Relaxed structures from a DFT study of these cases:
- Al on Ir's site in Al3Ir (P63/mmc)
- Ir vacancy in Al3Ir (P63/mmc)
- Ir on Al's site in Al3Ir (P63/mmc)
- Al vacancy in Al3Ir (P63/mmc)
- interstitial Al in Al3Ir (P63/mmc)
- interstitial Ir in Al3Ir (P63/mmc)

They can include metastable forms and reference structures, such as a clean host or a free molecule. Learned potentials proposed many of the starting structures, and made any amorphous part.

A periodic cell (Al143Ir49), relaxed in r2SCAN:
192
Lattice="0 14.7977 0 -12.8152 -7.3988 0 0 0 15.4916" pbc="T T T"
Al -10.931 -6.311 0.635
Al -8.538 -2.478 0.613
Al -4.323 -2.496 0.637
Al -1.884 1.088 0.635
Al -10.692 1.234 0.613
Al -6.4 1.244 0.613
Al -8.492 4.903 0.637
Al -4.277 4.921 0.613
Al 0 4.992 0.637
Al -6.415 8.643 0.613
Al -2.123 8.633 0.613
Al 0 12.622 0.635
Ir -8.504 -4.91 1.936
Al -10.633 -3.685 1.936
Al -6.41 -3.701 1.936
Ir -2.391 -1.38 1.936
Ir -10.665 -1.192 1.936
Ir -6.45 -1.241 1.936
Al -8.543 0 1.936
Al -4.307 0.033 1.936
Ir 0 0 1.936
Ir -8.515 2.433 1.936
Ir -4.311 2.489 1.936
Ir 0 2.761 1.936
Al -10.69 3.652 1.936
Al -6.405 3.698 1.936
Al -2.182 3.714 1.936
Ir -10.424 6.018 1.936
Ir -6.365 6.158 1.936
Ir -2.15 6.206 1.936
Al -8.508 7.431 1.936
Al -4.272 7.399 1.936
Al 0 7.401 1.936
Ir -4.3 9.832 1.936
Ir 0 9.82 1.936
Al -2.125 11.051 1.936
Al -10.931 -6.311 3.238
Al -4.323 -2.496 3.236
Al -1.884 1.088 3.238
Al -8.492 4.903 3.236
Al 0 4.992 3.236
Al 0 12.622 3.238
Al -8.538 -2.478 3.26
Al -10.692 1.234 3.26
Al -6.4 1.244 3.26
Al -4.277 4.921 3.26
Al -6.415 8.643 3.26
Al -2.123 8.633 3.26
Al -8.658 -4.999 4.456
Al -2.27 -1.311 4.473
Al -10.665 -1.234 4.494
Al -6.414 -1.221 4.494
Al -4.157 2.4 4.456
Al -8.551 2.454 4.494
Al 0 2.621 4.473
Al -10.545 6.088 4.473
Al -6.401 6.178 4.494
Al -2.15 6.165 4.494
Al -4.264 9.853 4.494
Al 0 9.997 4.456
Al 0 0 5.226
Ir -10.667 -6.158 5.814
Al -6.446 -3.722 5.755
Ir -8.561 -2.462 5.817
Ir -4.316 -2.492 5.814
Al -8.543 0 5.836
Ir -10.667 1.246 5.817
Ir -6.403 1.216 5.817
Ir -2.148 1.24 5.814
Al -6.369 3.677 5.755
Ir -8.499 4.907 5.814
Ir -4.254 4.937 5.817
Ir 0 4.984 5.814
Al -4.272 7.399 5.836
Al 0 7.443 5.755
Ir -6.412 8.615 5.817
Ir -2.148 8.645 5.817
Ir 0 12.317 5.814
Al -10.698 -3.691 5.858
Al -4.27 -0.02 5.858
Al -10.663 3.711 5.858
Al -2.118 3.708 5.858
Al -8.546 7.379 5.858
Al -2.152 11.11 5.858
Al -8.534 -4.927 7.108
Al -6.408 -1.268 7.129
Al -10.709 -1.215 7.129
Al -1.999 -1.154 7.091
Al 0 2.308 7.091
Al -8.513 2.483 7.129
Al -4.281 2.472 7.108
Al -6.407 6.131 7.129
Al -10.816 6.245 7.091
Al -2.106 6.184 7.129
Al -4.302 9.882 7.129
Al 0 9.854 7.108
Al -10.658 -6.154 8.366
Al -8.556 -2.465 8.365
Al -4.226 -2.44 8.354
Al -10.672 1.244 8.365
Al -6.402 1.221 8.365
Al -2.157 1.245 8.366
Al -4.259 4.934 8.365
Al 0 4.88 8.354
Al -8.589 4.959 8.354
Al -6.413 8.62 8.365
Al -2.143 8.642 8.365
Al 0 12.307 8.366
Ir -8.538 -4.93 9.682
Al -10.68 -3.699 9.682
Al -6.395 -3.692 9.682
Ir -10.675 -1.232 9.682
Ir -6.41 -1.23 9.682
Ir -2.127 -1.228 9.682
Al -8.543 0 9.682
Al -4.272 -0.001 9.682
Al 0 0 9.682
Ir -8.545 2.462 9.682
Ir -4.277 2.469 9.682
Ir 0 2.456 9.682
Al -10.679 3.7 9.682
Al -6.42 3.707 9.682
Al -2.135 3.7 9.682
Ir -10.688 6.171 9.682
Ir -6.405 6.169 9.682
Ir -2.14 6.166 9.682
Al -8.543 7.398 9.682
Al -4.272 7.399 9.682
Al 0 7.384 9.682
Ir -4.27 9.861 9.682
Ir 0 9.859 9.682
Al -2.137 11.099 9.682
Al -10.658 -6.154 10.999
Al -8.556 -2.465 11
Al -4.226 -2.44 11.01
Al -10.672 1.244 11
Al -6.402 1.221 11
Al -2.157 1.245 10.999
Al -4.259 4.934 11
Al 0 4.88 11.01
Al -8.589 4.959 11.01
Al -6.413 8.62 11
Al -2.143 8.642 11
Al 0 12.307 10.999
Al -6.408 -1.268 12.236
Al -10.709 -1.215 12.236
Al -8.513 2.483 12.236
Al -6.407 6.131 12.236
Al -2.106 6.184 12.236
Al -4.302 9.882 12.236
Al -8.534 -4.927 12.256
Al -1.999 -1.154 12.274
Al 0 2.308 12.274
Al -4.281 2.472 12.256
Al -10.816 6.245 12.274
Al 0 9.854 12.256
Al -10.698 -3.691 13.507
Ir -8.561 -2.462 13.548
Al -8.543 0 13.529
Al -4.27 -0.02 13.507
Ir -10.667 1.246 13.548
Ir -6.403 1.216 13.548
Al -10.663 3.711 13.507
Al -2.118 3.708 13.507
Ir -4.254 4.937 13.548
Al -8.546 7.379 13.507
Al -4.272 7.399 13.529
Ir -6.412 8.615 13.548
Ir -2.148 8.645 13.548
Al -2.152 11.11 13.507
Ir -10.667 -6.158 13.55
Al -6.446 -3.722 13.61
Ir -4.316 -2.492 13.55
Ir -2.148 1.24 13.55
Al -6.369 3.677 13.61
Ir -8.499 4.907 13.55
Ir 0 4.984 13.55
Al 0 7.443 13.61
Ir 0 12.317 13.55
Al 0 0 14.139
Al -8.658 -4.999 14.908
Al -2.27 -1.311 14.891
Al -10.665 -1.234 14.871
Al -6.414 -1.221 14.871
Al -4.157 2.4 14.908
Al -8.551 2.454 14.871
Al 0 2.621 14.891
Al -10.545 6.088 14.891
Al -6.401 6.178 14.871
Al -2.15 6.165 14.871
Al -4.264 9.853 14.871
Al 0 9.997 14.908

A periodic cell (Al143Ir49), relaxed in r2SCAN:
192
Lattice="0 14.7977 0 -12.8152 -7.3988 0 0 0 15.4916" pbc="T T T"
Al -10.717 -6.144 0.628
Al -8.555 -2.473 0.633
Al -4.265 -2.452 0.629
Al -10.688 1.22 0.629
Al -6.391 1.232 0.629
Al -2.098 1.255 0.628
Al -8.551 4.947 0.629
Al -4.26 4.926 0.633
Al 0 4.889 0.628
Al -6.424 8.631 0.629
Al -2.127 8.619 0.629
Al 0 12.345 0.633
Ir 0 2.466 1.598
Ir -8.539 -4.913 1.942
Al -6.409 -3.689 1.943
Ir -10.661 -1.239 1.942
Ir -6.377 -1.215 1.935
Al -8.535 -0.007 1.943
Ir -8.543 2.466 1.946
Ir -4.276 2.485 1.942
Al -10.689 3.696 1.943
Al -6.406 3.71 1.943
Ir -10.694 6.152 1.942
Ir -6.438 6.183 1.935
Ir -2.155 6.16 1.942
Al -4.28 7.392 1.943
Ir 0 9.83 1.935
Ir -4.272 9.865 1.946
Al -2.126 11.095 1.943
Ir -2.121 13.551 1.942
Al -10.71 -3.717 1.973
Al -4.225 0.027 1.98
Al 0 0.036 1.973
Al -2.105 3.682 1.973
Al 0 7.345 1.98
Al -8.59 7.426 1.98
Al -10.839 -6.073 3.343
Al -8.592 -2.494 3.265
Al -4.284 -2.471 3.258
Al -10.682 1.246 3.258
Al -6.418 1.224 3.258
Al -1.976 1.325 3.343
Al 0 4.748 3.343
Al -8.531 4.928 3.258
Al -4.223 4.905 3.265
Al -6.397 8.623 3.258
Al -2.133 8.645 3.258
Al 0 12.387 3.265
Al -6.451 -1.258 4.49
Al -10.734 -1.192 4.494
Al -2.198 -1.206 4.494
Al -4.28 2.399 4.494
Al -8.543 2.466 4.504
Ir 0 2.466 4.485
Al -6.364 6.141 4.49
Al -10.617 6.192 4.494
Al -2.081 6.207 4.494
Al -8.535 9.798 4.494
Al -4.272 9.865 4.504
Al 0 9.915 4.49
Al -10.778 -3.756 5.554
Al 0 0.114 5.554
Al -2.037 3.643 5.554
Ir -8.592 -2.495 5.799
Ir -4.323 -2.493 5.809
Al -8.59 -0.019 5.822
Ir -6.457 1.202 5.809
Ir -10.682 1.291 5.809
Al -10.673 3.749 5.822
Al -6.368 3.669 5.822
Ir -8.492 4.906 5.809
Ir -4.223 4.904 5.799
Al -4.225 7.38 5.822
Ir -6.358 8.601 5.809
Ir -2.133 8.69 5.809
Al -6.447 11.068 5.822
Al -2.143 11.148 5.822
Ir 0 12.388 5.799
Al -4.339 -0.039 5.851
Ir -2.266 1.158 5.916
Ir 0 5.083 5.916
Al -8.476 7.36 5.851
Al 0 7.477 5.851
Ir -10.549 8.557 5.916
Al 0 2.466 7.01
Al -8.628 -4.912 7.12
Al -10.704 -1.317 7.12
Al -6.437 -1.25 7.127
Al -2.076 -1.17 7.12
Al -8.543 2.466 7.131
Al -4.187 2.487 7.12
Al -6.379 6.149 7.127
Al -2.111 6.082 7.12
Al -10.74 6.229 7.12
Al -4.272 9.865 7.131
Al 0 9.899 7.127
Al -10.719 -6.143 8.383
Al -8.548 -2.469 8.363
Al -4.25 -2.452 8.351
Al -10.681 1.208 8.351
Al -6.385 1.245 8.351
Al -2.096 1.256 8.383
Al -8.565 4.947 8.351
Al -4.267 4.93 8.363
Al 0 4.887 8.383
Al -6.43 8.643 8.351
Al -2.134 8.606 8.351
Al 0 12.337 8.363
Ir -8.539 -4.927 9.691
Al -10.676 -3.698 9.685
Al -6.402 -3.696 9.68
Ir -10.673 -1.232 9.691
Ir -6.408 -1.233 9.683
Al -8.538 0.003 9.68
Al -4.269 0.001 9.675
Ir -8.543 2.466 9.693
Ir -4.276 2.471 9.691
Ir 0 2.466 9.651
Al -10.679 3.693 9.68
Al -6.413 3.702 9.68
Al -2.139 3.701 9.685
Ir -10.681 6.159 9.691
Ir -6.407 6.166 9.683
Ir -2.143 6.167 9.691
Al -8.546 7.4 9.675
Al -4.277 7.402 9.68
Al 0 7.396 9.675
Ir -4.272 9.865 9.693
Ir 0 9.866 9.683
Al -2.136 11.092 9.68
Ir -2.134 13.558 9.691
Al 0 14.794 9.685
Al -8.542 -2.466 11.003
Al -10.676 1.235 10.997
Al -6.411 1.235 10.997
Al -2.154 1.223 10.988
Al -8.543 4.929 10.997
Al -4.273 4.933 11.003
Al 0 4.954 10.988
Al -10.661 8.621 10.988
Al -6.404 8.634 10.997
Al -2.139 8.634 10.997
Al -4.272 12.328 10.997
Al 0 12.33 11.003
Al -10.679 -1.224 12.241
Al -6.409 -1.234 12.242
Al -2.144 -1.238 12.241
Al -8.543 2.466 12.248
Al -4.28 2.462 12.241
Al 0 2.466 12.17
Al -10.672 6.161 12.241
Al -6.406 6.165 12.242
Al -2.136 6.175 12.241
Al -8.535 9.861 12.241
Al -4.272 9.865 12.248
Al 0 9.867 12.242
Al -10.679 -3.699 13.529
Al 0 -0.001 13.529
Ir -2.146 1.227 13.518
Al -2.137 3.7 13.529
Ir 0 4.944 13.518
Ir -10.669 8.626 13.518
Al -6.409 -3.701 13.568
Ir -8.546 -2.468 13.561
Ir -4.274 -2.466 13.562
Al -8.546 -0.001 13.568
Al -4.277 -0.003 13.554
Ir -10.68 1.235 13.562
Ir -6.408 1.231 13.562
Al -10.679 3.702 13.568
Al -6.406 3.698 13.568
Ir -8.542 4.933 13.562
Ir -4.269 4.931 13.561
Al -8.538 7.396 13.554
Al -4.269 7.398 13.568
Al 0 7.405 13.554
Ir -6.407 8.63 13.562
Ir -2.135 8.633 13.562
Al -2.137 11.101 13.568
Ir 0 12.335 13.561
Al 0 2.466 14.727
Al -8.56 -4.939 14.881
Al -10.693 -1.245 14.881
Al -6.412 -1.236 14.882
Al -2.133 -1.215 14.881
Al -8.543 2.466 14.889
Al -4.255 2.46 14.881
Al -10.682 6.184 14.881
Al -6.403 6.163 14.882
Al -2.122 6.154 14.881
Al -4.272 9.865 14.889
Al 0 9.87 14.882
